Relaxed structures from a DFT study of these cases:
- the reaction triazole → C2H2N3* + H* (by N-H scission, opening one of the surface's Si-O bonds; triazole = 1,2,4-triazole) on methylated amorphous SiO2 (a model of SiOCH), with 2.8 Si-CH3 and 1.4 OH per nm²
- the reaction OH* + triazole → C2H2N3* + H2O (triazole = 1,2,4-triazole) on methylated amorphous SiO2 (a model of SiOCH), with 2.8 Si-CH3 and 1.4 OH per nm²
- 1,2,4-triazole adsorbed on methylated amorphous SiO2 (a model of SiOCH), with 2.8 Si-CH3 and 1.4 OH per nm²

They can include metastable forms and reference structures, such as a clean host or a free molecule. Learned potentials proposed many of the starting structures, and made any amorphous part.

A slab (C6H23N3O56Si29), relaxed in r2SCAN+rVV10 with the first 34 atoms held:
117
Lattice="12.0481 0 0 -0.1842 12.0409 0 0 0 30" pbc="T T F"
H 6.495 8.504 6
H 1.397 2.37 6.221
H 5.891 4.253 6.189
H 11.44 11.547 6.236
O 0.269 11.59 6.618
O 0.771 2.226 6.933
O 8.161 3.645 7.092
H 10.634 4.226 7.212
Si 6.606 3.958 7.436
Si 6.571 8.685 7.449
Si 0.771 0.764 7.654
O 7.192 10.182 7.744
H 2.94 4.14 7.884
Si 9.444 3.98 8.027
O 5.941 2.668 8.148
O 7.549 7.546 8.092
O 5.076 8.57 8.086
O 2.237 0.405 8.21
O 6.488 5.182 8.481
O 9.145 0.083 8.704
O 11.695 0.874 8.784
O 9.067 5.368 8.81
O 3.884 10.753 8.875
O 9.703 2.679 8.951
Si 7.654 6.183 8.968
Si 7.948 10.878 9
Si 3.326 0.06 9.346
Si 10.2 1.178 9.301
Si 4.285 9.267 9.312
O 8.806 9.659 9.647
O 2.968 8.441 9.835
O 6.863 11.426 10.101
O 5.329 9.28 10.562
O 2.308 11.819 10.685
Si 3.01 4.299 9.332
O 2.996 5.893 9.478
O 4.473 1.165 9.663
Si 5.367 2.517 9.671
O 4.381 3.748 9.988
O 1.797 3.6 10.152
O 7.3 6.47 10.512
Si 2.841 7.027 10.587
O 6.535 2.635 10.813
O 10.329 1.088 10.903
Si 9.208 9.479 11.211
O 1.404 6.805 11.311
O 10.684 10.029 11.478
O 11.727 3.258 11.554
O 4.131 7.033 11.586
Si 1.298 3.318 11.669
O 9.021 7.965 11.718
Si 7.104 11.467 11.711
Si 10.471 2.322 11.943
O 9.044 3.151 11.887
Si 7.674 7.091 11.947
Si 4.972 8.397 11.915
O 7.94 0.848 12.039
Si 7.579 2.411 12.038
Si 2.008 0.301 12.131
O 8.18 10.348 12.096
O 1.974 1.934 12.214
O 0.32 11.839 12.333
O 6.411 7.968 12.516
O 1.684 4.581 12.647
Si 1.156 6.128 12.773
Si 11.437 10.612 12.784
O 5.88 11.272 12.753
O 3.987 9.25 12.871
O 7.985 5.951 13.021
O 0.295 9.361 13.266
O 2.75 11.624 13.256
O 10.771 1.806 13.428
O 11.705 6.112 13.4
O 7.061 2.726 13.544
H 9.252 3.906 13.742
O 1.929 7.178 13.764
Si 3.357 10.282 13.948
O 10.413 11.235 13.885
Si 1.13 8.493 14.349
Si 5.99 11.211 14.408
Si 10.328 0.691 14.53
O 9.178 4.294 14.624
Si 8.486 5.776 14.563
H 7.057 9.067 14.709
H 8.285 10.327 14.709
O 8.751 0.949 14.781
Si 7.397 1.842 14.908
O 9.675 6.848 14.918
O 2.264 9.517 14.884
O 4.535 10.719 14.949
O 6.238 0.688 14.98
Si 11.265 6.519 14.956
C 7.282 10.08 15.046
H 1.757 3.705 15.089
N 3.556 2.683 15.437
C 2.245 2.813 15.441
H 6.233 5.397 15.437
O 0.038 7.891 15.378
C 7.083 6.022 15.719
H 6.76 7.065 15.683
H 11.453 4.219 15.847
O 11.098 0.877 15.911
H 4.652 1.022 15.893
H -0.016 1.235 15.923
N 3.725 1.438 15.931
N 1.576 1.722 15.896
H 7.263 10.094 16.138
C 2.547 0.869 16.188
C 11.716 5.222 16.182
H 0.735 5.265 16.41
C 7.266 2.745 16.496
H 6.335 3.31 16.551
H 2.244 11.906 16.562
H 8.106 3.412 16.671
H 7.355 5.796 16.75
H 11.184 5.41 17.118
H 7.253 1.994 17.289

A slab (C6H23N3O56Si29), relaxed in r2SCAN+rVV10 with the first 34 atoms held:
117
Lattice="12.0481 0 0 -0.1842 12.0409 0 0 0 30" pbc="T T F"
H 6.495 8.504 6
H 1.397 2.37 6.221
H 5.891 4.253 6.189
H 11.44 11.547 6.236
O 0.269 11.59 6.618
O 0.771 2.226 6.933
O 8.161 3.645 7.092
H 10.634 4.226 7.212
Si 6.606 3.958 7.436
Si 6.571 8.685 7.449
Si 0.771 0.764 7.654
O 7.192 10.182 7.744
H 2.94 4.14 7.884
Si 9.444 3.98 8.027
O 5.941 2.668 8.148
O 7.549 7.546 8.092
O 5.076 8.57 8.086
O 2.237 0.405 8.21
O 6.488 5.182 8.481
O 9.145 0.083 8.704
O 11.695 0.874 8.784
O 9.067 5.368 8.81
O 3.884 10.753 8.875
O 9.703 2.679 8.951
Si 7.654 6.183 8.968
Si 7.948 10.878 9
Si 3.326 0.06 9.346
Si 10.2 1.178 9.301
Si 4.285 9.267 9.312
O 8.806 9.659 9.647
O 2.968 8.441 9.835
O 6.863 11.426 10.101
O 5.329 9.28 10.562
O 2.308 11.819 10.685
Si 3.014 4.301 9.331
O 3.011 5.897 9.463
O 4.473 1.164 9.662
Si 5.367 2.516 9.671
O 4.381 3.745 9.989
O 1.798 3.615 10.158
O 7.308 6.467 10.515
Si 2.852 7.023 10.58
O 6.535 2.632 10.811
O 10.324 1.086 10.904
Si 9.209 9.483 11.211
O 1.416 6.787 11.301
O 11.727 3.256 11.55
O 10.687 10.035 11.474
O 4.142 7.026 11.577
Si 1.297 3.32 11.671
O 9.026 7.969 11.719
Si 7.096 11.464 11.713
Si 10.466 2.325 11.937
O 9.04 3.151 11.876
Si 4.974 8.394 11.913
Si 7.575 2.412 12.04
Si 7.68 7.093 11.951
Si 2.013 0.301 12.133
O 7.925 0.846 12.058
O 8.183 10.352 12.095
O 1.978 1.936 12.212
O 0.324 11.841 12.34
O 6.414 7.967 12.516
O 1.679 4.574 12.664
O 5.867 11.248 12.743
Si 1.16 6.128 12.768
Si 11.434 10.618 12.783
O 3.973 9.233 12.865
O 8.002 5.961 13.031
O 2.762 11.62 13.249
O 0.283 9.365 13.276
O 10.762 1.811 13.423
O 11.702 6.133 13.376
O 7.065 2.751 13.542
H 9.228 3.887 13.748
O 1.931 7.185 13.753
Si 3.362 10.277 13.941
O 10.404 11.243 13.877
Si 1.128 8.494 14.347
Si 5.978 11.225 14.405
Si 10.312 0.698 14.522
O 9.186 4.288 14.626
Si 8.499 5.771 14.573
H 7.057 9.088 14.724
H 8.283 10.35 14.703
O 8.752 0.981 14.811
O 6.22 0.704 14.933
Si 7.371 1.85 14.907
Si 11.287 6.503 14.948
O 9.696 6.826 14.95
O 2.258 9.526 14.885
O 4.538 10.693 14.948
H 1.907 3.273 15.027
C 7.281 10.106 15.048
O 0.051 7.879 15.384
H 6.245 5.397 15.456
C 2.38 2.459 15.553
N 1.766 1.301 15.735
C 7.094 6.026 15.727
H 6.772 7.068 15.679
H 0.045 0.988 15.838
H 11.466 4.191 15.785
O 11.114 0.881 15.895
N 3.631 2.52 16.065
C 11.807 5.174 16.108
H 7.27 10.13 16.14
H 0.847 5.168 16.205
N 2.691 0.583 16.41
C 7.233 2.749 16.497
C 3.795 1.319 16.588
H 6.28 3.276 16.565
H 2.34 11.653 16.627
H 8.053 3.44 16.666
H 7.369 5.812 16.76
H 4.68 0.945 17.074
H 11.399 5.363 17.104
H 7.258 1.993 17.287

A slab (C6H23N3O56Si29), relaxed in r2SCAN+rVV10 with the first 34 atoms held:
117
Lattice="12.0481 0 0 -0.1842 12.0409 0 0 0 30" pbc="T T F"
H 6.495 8.504 6
H 1.397 2.37 6.221
H 5.891 4.253 6.189
H 11.44 11.547 6.236
O 0.269 11.59 6.618
O 0.771 2.226 6.933
O 8.161 3.645 7.092
H 10.634 4.226 7.212
Si 6.606 3.958 7.436
Si 6.571 8.685 7.449
Si 0.771 0.764 7.654
O 7.192 10.182 7.744
H 2.94 4.14 7.884
Si 9.444 3.98 8.027
O 5.941 2.668 8.148
O 7.549 7.546 8.092
O 5.076 8.57 8.086
O 2.237 0.405 8.21
O 6.488 5.182 8.481
O 9.145 0.083 8.704
O 11.695 0.874 8.784
O 9.067 5.368 8.81
O 3.884 10.753 8.875
O 9.703 2.679 8.951
Si 7.654 6.183 8.968
Si 7.948 10.878 9
Si 3.326 0.06 9.346
Si 10.2 1.178 9.301
Si 4.285 9.267 9.312
O 8.806 9.659 9.647
O 2.968 8.441 9.835
O 6.863 11.426 10.101
O 5.329 9.28 10.562
O 2.308 11.819 10.685
Si 3.017 4.305 9.328
O 3.013 5.899 9.475
O 4.474 1.164 9.663
Si 5.37 2.515 9.674
O 4.377 3.741 9.993
O 1.788 3.622 10.141
O 7.3 6.471 10.512
Si 2.845 7.028 10.587
O 6.534 2.636 10.819
O 10.331 1.088 10.904
Si 9.207 9.483 11.212
O 1.402 6.789 11.3
O 10.686 10.032 11.47
O 11.725 3.263 11.558
O 4.128 7.036 11.594
Si 1.294 3.32 11.651
O 9.019 7.968 11.718
Si 7.094 11.463 11.716
Si 10.47 2.319 11.947
O 9.045 3.144 11.893
Si 7.67 7.096 11.948
Si 4.966 8.408 11.921
Si 2.013 0.298 12.131
O 7.931 0.845 12.051
Si 7.575 2.409 12.051
O 8.182 10.352 12.096
O 1.979 1.939 12.189
O 0.323 11.843 12.33
O 6.406 7.97 12.517
O 1.692 4.575 12.652
Si 1.146 6.129 12.766
Si 11.443 10.61 12.776
O 5.871 11.255 12.75
O 3.968 9.255 12.864
O 7.983 5.955 13.02
O 0.302 9.355 13.244
O 2.754 11.634 13.257
O 10.793 1.799 13.428
O 11.701 6.098 13.4
O 7.07 2.746 13.554
H 9.214 3.893 13.727
O 1.927 7.169 13.757
O 10.423 11.231 13.881
Si 3.358 10.292 13.957
Si 1.134 8.497 14.339
Si 5.98 11.226 14.418
Si 10.336 0.683 14.531
H 3.051 4.018 14.517
O 9.21 4.305 14.602
Si 8.494 5.775 14.559
H 0.718 2.946 14.667
H 7.071 9.082 14.698
H 8.284 10.354 14.731
O 8.777 0.986 14.798
O 6.244 0.698 14.95
Si 7.388 1.843 14.923
O 9.676 6.85 14.922
O 2.262 9.515 14.877
Si 11.265 6.523 14.958
C 7.279 10.093 15.049
O 4.537 10.704 14.953
C 1.625 2.582 15.121
N 2.808 3.199 15.053
O 0.038 7.897 15.363
H 6.268 5.334 15.463
H 6.72 7.033 15.638
N 3.753 2.495 15.713
C 7.088 6.008 15.716
N 1.748 1.471 15.826
O 11.122 0.863 15.91
H 0.058 0.864 15.963
H 11.278 4.284 16.017
H 7.245 10.092 16.142
C 3.068 1.461 16.163
C 11.732 5.255 16.206
H 0.77 5.146 16.258
C 7.289 2.742 16.514
H 6.333 3.255 16.609
H 3.532 0.675 16.736
H 8.109 3.435 16.669
H 7.371 5.833 16.754
H 11.404 5.599 17.19
H 7.331 1.978 17.296

A slab (C6H23N3O56Si29), relaxed in r2SCAN+rVV10 with the first 34 atoms held:
117
Lattice="12.0481 0 0 -0.1842 12.0409 0 0 0 30" pbc="T T F"
H 6.495 8.504 6
H 1.397 2.37 6.221
H 5.891 4.253 6.189
H 11.44 11.547 6.236
O 0.269 11.59 6.618
O 0.771 2.226 6.933
O 8.161 3.645 7.092
H 10.634 4.226 7.212
Si 6.606 3.958 7.436
Si 6.571 8.685 7.449
Si 0.771 0.764 7.654
O 7.192 10.182 7.744
H 2.94 4.14 7.884
Si 9.444 3.98 8.027
O 5.941 2.668 8.148
O 7.549 7.546 8.092
O 5.076 8.57 8.086
O 2.237 0.405 8.21
O 6.488 5.182 8.481
O 9.145 0.083 8.704
O 11.695 0.874 8.784
O 9.067 5.368 8.81
O 3.884 10.753 8.875
O 9.703 2.679 8.951
Si 7.654 6.183 8.968
Si 7.948 10.878 9
Si 3.326 0.06 9.346
Si 10.2 1.178 9.301
Si 4.285 9.267 9.312
O 8.806 9.659 9.647
O 2.968 8.441 9.835
O 6.863 11.426 10.101
O 5.329 9.28 10.562
O 2.308 11.819 10.685
Si 3.008 4.297 9.332
O 3.006 5.893 9.464
O 4.474 1.163 9.664
Si 5.366 2.517 9.67
O 4.377 3.744 9.989
O 1.795 3.605 10.16
O 7.305 6.469 10.513
Si 2.848 7.022 10.577
O 6.537 2.64 10.808
O 10.323 1.086 10.905
Si 9.201 9.484 11.215
O 1.408 6.797 11.29
O 10.671 10.047 11.488
O 11.726 3.242 11.562
O 4.138 7.025 11.576
Si 1.296 3.318 11.677
O 9.022 7.968 11.721
Si 7.095 11.469 11.711
O 9.042 3.146 11.899
Si 7.678 7.089 11.95
Si 4.976 8.388 11.909
O 7.931 0.849 12.038
Si 10.468 2.312 11.955
Si 7.573 2.412 12.039
Si 2.005 0.303 12.127
O 8.167 10.346 12.099
O 1.985 1.937 12.219
O 0.312 11.856 12.327
O 6.413 7.963 12.516
O 1.67 4.582 12.652
O 5.867 11.279 12.75
Si 1.144 6.13 12.752
Si 11.433 10.629 12.789
O 3.986 9.238 12.863
O 7.99 5.948 13.023
O 11.676 6.153 13.337
O 0.303 9.382 13.255
O 2.739 11.611 13.25
O 10.763 1.801 13.445
O 7.035 2.733 13.537
H 9.238 3.891 13.737
O 1.915 7.177 13.746
Si 3.354 10.269 13.933
O 10.428 11.245 13.911
Si 1.121 8.493 14.332
Si 5.97 11.231 14.407
Si 10.303 0.697 14.552
O 9.162 4.273 14.622
Si 8.479 5.758 14.568
H 7.036 9.093 14.729
H 8.27 10.348 14.712
O 8.715 0.95 14.754
Si 7.368 1.85 14.906
Si 11.266 6.517 14.912
O 9.673 6.82 14.935
O 2.265 9.503 14.875
O 4.52 10.718 14.942
O 6.187 0.712 14.97
C 7.266 10.109 15.053
H 6.223 5.392 15.444
O 0.019 7.896 15.352
C 7.074 6.015 15.72
H 6.755 7.058 15.675
H 11.464 4.206 15.752
H 4.568 0.94 15.995
O 10.984 0.894 15.972
H 0.882 5.18 16.011
C 11.838 5.187 16.041
H 7.249 10.134 16.146
H 2.239 11.538 16.144
H 11.94 1.04 16.207
C 2.502 0.556 16.322
N 3.646 1.244 16.297
C 7.25 2.74 16.502
N 1.503 1.371 16.628
N 3.425 2.543 16.59
H 6.307 3.281 16.589
H 8.081 3.417 16.674
C 2.122 2.571 16.788
H 7.344 5.798 16.754
H 1.599 3.469 17.064
H 11.537 5.392 17.071
H 7.264 1.976 17.284

A slab (C6H23N3O56Si29), relaxed in r2SCAN+rVV10 with the first 34 atoms held:
117
Lattice="12.0481 0 0 -0.1842 12.0409 0 0 0 30" pbc="T T F"
H 6.495 8.504 6
H 1.397 2.37 6.221
H 5.891 4.253 6.189
H 11.44 11.547 6.236
O 0.269 11.59 6.618
O 0.771 2.226 6.933
O 8.161 3.645 7.092
H 10.634 4.226 7.212
Si 6.606 3.958 7.436
Si 6.571 8.685 7.449
Si 0.771 0.764 7.654
O 7.192 10.182 7.744
H 2.94 4.14 7.884
Si 9.444 3.98 8.027
O 5.941 2.668 8.148
O 7.549 7.546 8.092
O 5.076 8.57 8.086
O 2.237 0.405 8.21
O 6.488 5.182 8.481
O 9.145 0.083 8.704
O 11.695 0.874 8.784
O 9.067 5.368 8.81
O 3.884 10.753 8.875
O 9.703 2.679 8.951
Si 7.654 6.183 8.968
Si 7.948 10.878 9
Si 3.326 0.06 9.346
Si 10.2 1.178 9.301
Si 4.285 9.267 9.312
O 8.806 9.659 9.647
O 2.968 8.441 9.835
O 6.863 11.426 10.101
O 5.329 9.28 10.562
O 2.308 11.819 10.685
Si 3.023 4.301 9.33
O 3.017 5.894 9.473
O 4.471 1.165 9.663
Si 5.37 2.512 9.672
O 4.39 3.746 9.992
O 1.811 3.595 10.147
O 7.305 6.462 10.516
Si 2.849 7.025 10.585
O 6.532 2.614 10.82
O 10.328 1.089 10.902
Si 9.198 9.476 11.213
O 1.407 6.787 11.291
O 11.725 3.272 11.519
O 10.675 10.028 11.476
O 4.131 7.038 11.59
Si 1.294 3.324 11.657
O 9.017 7.963 11.719
Si 7.094 11.467 11.716
Si 10.466 2.346 11.91
O 9.037 3.159 11.859
Si 4.967 8.406 11.922
Si 7.582 2.406 12.045
Si 7.672 7.087 11.955
Si 1.999 0.293 12.128
O 7.949 0.842 12.066
O 8.171 10.345 12.097
O 1.955 1.932 12.22
O 0.307 11.837 12.328
O 6.408 7.966 12.516
O 1.682 4.573 12.643
O 5.863 11.279 12.744
Si 1.154 6.125 12.759
Si 11.43 10.605 12.779
O 3.976 9.264 12.866
O 7.998 5.959 13.038
O 0.274 9.362 13.284
O 2.728 11.632 13.266
O 10.775 1.832 13.398
O 11.695 6.126 13.36
O 7.094 2.747 13.552
H 9.218 3.898 13.736
O 1.927 7.179 13.741
O 10.395 11.248 13.873
Si 3.351 10.29 13.96
H 3.224 2.623 14.29
Si 1.131 8.484 14.349
Si 5.968 11.248 14.412
Si 10.334 0.714 14.472
O 9.176 4.278 14.623
Si 8.493 5.766 14.583
H 7.068 9.107 14.661
H 8.273 10.383 14.749
O 6.255 0.722 14.941
O 8.808 1.015 14.878
Si 7.395 1.871 14.936
Si 11.295 6.483 14.943
O 2.259 9.509 14.878
O 4.526 10.733 14.947
O 9.703 6.806 14.959
C 7.263 10.11 15.042
C 3.033 2.769 15.341
O 0.049 7.865 15.377
H 6.241 5.39 15.482
H 1.149 1.772 15.618
O 11.361 0.95 15.717
C 7.088 6.031 15.731
H 6.756 7.069 15.655
H 11.426 4.18 15.806
N 1.95 2.287 15.97
H 0.896 5.067 16.036
C 11.854 5.146 16.07
H 7.203 10.079 16.133
N 3.796 3.426 16.198
C 7.246 2.774 16.518
H 6.307 3.328 16.547
H 11.149 0.63 16.595
H 8.084 3.436 16.717
H 7.365 5.849 16.77
H 11.584 5.372 17.104
H 7.2 2.015 17.304
N 1.978 2.621 17.278
C 3.108 3.303 17.363
H 3.443 3.724 18.297

A slab (C6H23N3O56Si29), relaxed in r2SCAN+rVV10 with the first 34 atoms held:
117
Lattice="12.0481 0 0 -0.1842 12.0409 0 0 0 30" pbc="T T F"
H 6.495 8.504 6
H 1.397 2.37 6.221
H 5.891 4.253 6.189
H 11.44 11.547 6.236
O 0.269 11.59 6.618
O 0.771 2.226 6.933
O 8.161 3.645 7.092
H 10.634 4.226 7.212
Si 6.606 3.958 7.436
Si 6.571 8.685 7.449
Si 0.771 0.764 7.654
O 7.192 10.182 7.744
H 2.94 4.14 7.884
Si 9.444 3.98 8.027
O 5.941 2.668 8.148
O 7.549 7.546 8.092
O 5.076 8.57 8.086
O 2.237 0.405 8.21
O 6.488 5.182 8.481
O 9.145 0.083 8.704
O 11.695 0.874 8.784
O 9.067 5.368 8.81
O 3.884 10.753 8.875
O 9.703 2.679 8.951
Si 7.654 6.183 8.968
Si 7.948 10.878 9
Si 3.326 0.06 9.346
Si 10.2 1.178 9.301
Si 4.285 9.267 9.312
O 8.806 9.659 9.647
O 2.968 8.441 9.835
O 6.863 11.426 10.101
O 5.329 9.28 10.562
O 2.308 11.819 10.685
Si 3.013 4.301 9.331
O 3.005 5.896 9.463
O 4.472 1.165 9.663
Si 5.366 2.516 9.671
O 4.381 3.747 9.988
O 1.799 3.612 10.159
O 7.308 6.468 10.515
Si 2.851 7.023 10.58
O 6.534 2.633 10.811
O 10.324 1.086 10.904
Si 9.211 9.484 11.211
O 1.415 6.789 11.304
O 10.688 10.036 11.473
O 11.727 3.255 11.551
O 4.143 7.024 11.575
Si 1.297 3.319 11.672
O 9.026 7.97 11.718
Si 7.096 11.462 11.713
Si 10.466 2.325 11.938
O 9.039 3.149 11.879
Si 4.974 8.393 11.913
Si 7.573 2.412 12.042
Si 7.681 7.093 11.95
Si 2.015 0.301 12.134
O 7.923 0.846 12.059
O 8.184 10.353 12.095
O 1.978 1.936 12.214
O 0.327 11.841 12.342
O 6.414 7.966 12.516
O 1.679 4.574 12.665
O 5.868 11.244 12.742
Si 1.16 6.128 12.77
Si 11.434 10.618 12.783
O 3.97 9.23 12.863
O 8.003 5.96 13.029
O 2.767 11.619 13.247
O 0.283 9.365 13.276
O 10.763 1.81 13.424
O 11.702 6.131 13.38
O 7.061 2.749 13.543
H 9.224 3.884 13.75
O 1.931 7.185 13.756
Si 3.363 10.275 13.94
O 10.403 11.243 13.877
Si 1.127 8.495 14.348
Si 5.98 11.221 14.404
Si 10.312 0.698 14.522
O 9.184 4.287 14.627
Si 8.497 5.77 14.573
H 7.072 9.088 14.72
H 8.288 10.358 14.707
O 8.752 0.985 14.812
O 6.22 0.699 14.933
Si 7.367 1.849 14.908
O 2.256 9.528 14.886
O 4.541 10.684 14.947
H 1.906 3.217 15.038
Si 11.285 6.504 14.95
O 9.693 6.825 14.951
C 7.287 10.106 15.047
H 6.242 5.389 15.443
O 0.049 7.881 15.385
C 2.375 2.405 15.57
N 1.768 1.24 15.73
C 7.086 6.023 15.719
H 6.757 7.063 15.666
H 0.048 0.959 15.837
H 11.454 4.195 15.801
O 11.114 0.879 15.895
N 3.616 2.472 16.105
C 11.802 5.179 16.116
H 7.272 10.126 16.14
H 0.843 5.168 16.207
N 2.685 0.524 16.416
C 7.226 2.746 16.499
C 3.78 1.267 16.622
H 6.265 3.259 16.572
H 2.338 11.59 16.619
H 8.037 3.447 16.669
H 7.352 5.813 16.756
H 4.658 0.896 17.122
H 11.4 5.377 17.112
H 7.262 1.988 17.287

A slab (C4H20O56Si29), relaxed in r2SCAN+rVV10 with the first 34 atoms held:
109
Lattice="12.0481 0 0 -0.1842 12.0409 0 0 0 30" pbc="T T F"
H 6.495 8.504 6
H 1.397 2.37 6.221
H 5.891 4.253 6.189
H 11.44 11.547 6.236
O 0.269 11.59 6.618
O 0.771 2.226 6.933
O 8.161 3.645 7.092
H 10.634 4.226 7.212
Si 6.606 3.958 7.436
Si 6.571 8.685 7.449
Si 0.771 0.764 7.654
O 7.192 10.182 7.744
H 2.94 4.14 7.884
Si 9.444 3.98 8.027
O 5.941 2.668 8.148
O 7.549 7.546 8.092
O 5.076 8.57 8.086
O 2.237 0.405 8.21
O 6.488 5.182 8.481
O 9.145 0.083 8.704
O 11.695 0.874 8.784
O 9.067 5.368 8.81
O 3.884 10.753 8.875
O 9.703 2.679 8.951
Si 7.654 6.183 8.968
Si 7.948 10.878 9
Si 3.326 0.06 9.346
Si 10.2 1.178 9.301
Si 4.285 9.267 9.312
O 8.806 9.659 9.647
O 2.968 8.441 9.835
O 6.863 11.426 10.101
O 5.329 9.28 10.562
O 2.308 11.819 10.685
Si 3.014 4.297 9.332
O 3.008 5.892 9.472
O 4.473 1.164 9.663
Si 5.368 2.515 9.671
O 4.383 3.745 9.99
O 1.801 3.596 10.153
O 7.306 6.465 10.516
Si 2.849 7.024 10.582
O 6.537 2.627 10.811
O 10.325 1.084 10.903
Si 9.202 9.48 11.211
O 1.409 6.796 11.296
O 11.728 3.256 11.55
O 10.683 10.027 11.468
O 4.136 7.033 11.583
Si 1.299 3.316 11.669
O 9.019 7.968 11.72
Si 7.093 11.466 11.715
Si 10.469 2.325 11.933
O 9.044 3.151 11.876
Si 4.968 8.403 11.919
Si 7.579 2.411 12.04
Si 7.673 7.092 11.952
Si 2.008 0.297 12.131
O 7.933 0.845 12.065
O 8.182 10.354 12.096
O 1.968 1.93 12.218
O 0.318 11.832 12.331
O 6.408 7.968 12.517
O 1.688 4.576 12.645
O 5.865 11.261 12.744
Si 1.16 6.123 12.758
Si 11.441 10.598 12.771
O 3.97 9.25 12.867
O 7.999 5.963 13.034
O 0.286 9.348 13.267
O 2.737 11.623 13.264
O 10.764 1.799 13.418
O 11.701 6.129 13.361
O 7.075 2.758 13.542
H 9.218 3.894 13.739
O 1.936 7.17 13.748
O 10.419 11.224 13.884
Si 3.354 10.283 13.957
Si 1.136 8.479 14.343
Si 5.966 11.244 14.411
Si 10.318 0.681 14.501
O 9.173 4.281 14.623
Si 8.501 5.772 14.575
H 7.053 9.11 14.709
H 8.275 10.373 14.722
O 8.78 1.011 14.838
O 6.229 0.726 14.927
Si 7.382 1.864 14.912
Si 11.298 6.487 14.939
O 2.255 9.512 14.881
O 4.53 10.714 14.949
O 9.707 6.813 14.952
C 7.27 10.123 15.05
H 6.233 5.456 15.434
O 0.054 7.867 15.377
C 7.1 6.048 15.729
H 6.814 7.101 15.7
H 11.447 4.174 15.769
O 11.159 0.848 15.874
H 11.951 0.324 15.992
H 0.879 5.096 16.094
C 11.836 5.145 16.074
H 7.242 10.131 16.142
C 7.242 2.768 16.5
H 6.327 3.359 16.545
H 8.096 3.408 16.699
H 7.358 5.803 16.76
H 11.499 5.348 17.093
H 7.182 2.01 17.285

A slab (C4H20O56Si29), relaxed in r2SCAN+rVV10 with the first 34 atoms held:
109
Lattice="12.0481 0 0 -0.1842 12.0409 0 0 0 30" pbc="T T F"
H 6.495 8.504 6
H 1.397 2.37 6.221
H 5.891 4.253 6.189
H 11.44 11.547 6.235
O 0.269 11.591 6.618
O 0.771 2.226 6.933
O 8.161 3.645 7.092
H 10.633 4.226 7.212
Si 6.606 3.958 7.436
Si 6.571 8.685 7.449
Si 0.771 0.764 7.654
O 7.192 10.182 7.744
H 2.94 4.14 7.884
Si 9.444 3.98 8.027
O 5.941 2.668 8.148
O 7.549 7.546 8.092
O 5.076 8.57 8.086
O 2.237 0.405 8.21
O 6.488 5.182 8.481
O 9.145 0.083 8.704
O 11.695 0.874 8.784
O 9.067 5.368 8.81
O 3.884 10.753 8.875
O 9.703 2.679 8.951
Si 7.654 6.183 8.968
Si 7.948 10.878 9.001
Si 3.326 0.06 9.346
Si 10.2 1.178 9.301
Si 4.285 9.267 9.312
O 8.806 9.659 9.647
O 2.968 8.441 9.835
O 6.863 11.426 10.101
O 5.329 9.28 10.562
O 2.308 11.819 10.685
Si 3.016 4.299 9.331
O 3.014 5.893 9.468
O 4.473 1.163 9.661
Si 5.366 2.514 9.669
O 4.384 3.744 9.99
O 1.802 3.601 10.151
O 7.307 6.462 10.516
Si 2.85 7.024 10.58
O 6.537 2.623 10.807
O 10.323 1.088 10.904
Si 9.205 9.481 11.211
O 1.407 6.792 11.287
O 11.728 3.26 11.543
O 10.684 10.027 11.476
O 4.135 7.033 11.584
Si 1.3 3.316 11.667
O 9.021 7.968 11.718
Si 7.093 11.465 11.714
Si 10.466 2.335 11.927
O 9.039 3.156 11.868
Si 4.968 8.402 11.919
Si 7.578 2.411 12.035
Si 7.676 7.092 11.951
Si 2.007 0.294 12.134
O 7.933 0.845 12.07
O 8.179 10.351 12.095
O 1.968 1.929 12.212
O 0.315 11.834 12.336
O 6.41 7.964 12.517
O 1.684 4.577 12.644
O 5.863 11.262 12.74
Si 1.155 6.124 12.751
Si 11.434 10.606 12.783
O 3.977 9.247 12.869
O 8.007 5.963 13.034
O 0.27 9.356 13.293
O 2.74 11.616 13.259
O 10.754 1.821 13.419
O 11.693 6.127 13.353
O 7.072 2.763 13.535
O 1.927 7.173 13.74
H 9.199 3.882 13.755
O 10.388 11.239 13.869
Si 3.354 10.28 13.959
Si 1.133 8.481 14.351
Si 5.965 11.242 14.406
Si 10.317 0.689 14.493
O 9.158 4.276 14.636
Si 8.497 5.774 14.577
H 7.065 9.114 14.696
H 8.28 10.382 14.719
O 6.231 0.725 14.921
O 8.784 1.04 14.861
Si 7.37 1.872 14.907
Si 11.302 6.483 14.933
O 2.265 9.499 14.881
O 4.533 10.712 14.949
O 9.71 6.803 14.962
C 7.275 10.126 15.044
H 6.222 5.474 15.427
O 0.061 7.849 15.386
H 11.412 4.169 15.726
C 7.09 6.065 15.721
H 6.807 7.119 15.677
O 11.259 0.743 15.808
H 0.882 5.037 16.029
C 11.84 5.118 16.045
H 7.245 10.128 16.136
H 11.193 1.502 16.389
C 7.19 2.784 16.488
H 6.262 3.357 16.509
H 8.022 3.449 16.702
H 7.34 5.834 16.756
H 11.538 5.315 17.075
H 7.125 2.032 17.278
